Relaxed point defects in Ca5GaPd2 (I4/mcm)

Each is one defect in a periodic cell, named by the atoms that it adds and removes. Nearby atoms may have rearranged, and its site needn't be the most stable one. Unless it was free, the lattice is the bulk crystal's, which may come from another functional.

One interstitial H atom (Ca20Ga4HPd8), relaxed in r2SCAN with the lattice free:
33
Lattice="0.0001 -0.0001 -14.1692 -7.7971 0.0001 14.1692 -0.0001 7.7971 14.1692" pbc="T T T"
Ga -0.035 0.053 -10.66
Ca -0.035 0.053 -7.185
Ca -2.603 1.382 -5.157
Ga -0.035 0.052 -3.575
Ca -5.263 1.381 -1.993
Ca -1.376 2.609 -2.003
Pd -1.011 4.927 -0.053
Ca -0.035 0.051 0.034
Pd -2.954 1.03 -0.005
Ca -5.25 1.368 1.961
Ca -1.293 2.694 2.04
Ga -3.935 3.951 3.509
H -0.035 3.951 3.509
Ca -6.576 2.694 4.979
Ca -1.294 5.209 4.977
Ca -2.619 1.369 5.058
Pd -4.914 1.032 7.024
Ca -3.934 3.951 6.984
Pd -2.956 6.872 7.023
Pd -1.012 2.974 7.072
Ca -6.491 2.61 9.022
Ca -1.377 5.292 9.021
Ca -5.264 6.518 9.012
Ga -3.934 3.95 10.594
Ca -6.491 5.291 12.166
Ca -2.602 6.518 12.175
Pd -6.855 2.973 14.116
Ca -3.933 3.95 14.203
Pd -4.912 6.87 14.164
Ca -2.618 6.533 16.129
Ca -6.575 5.208 16.21
Ca -5.251 6.534 19.228
Pd -6.856 4.927 21.241
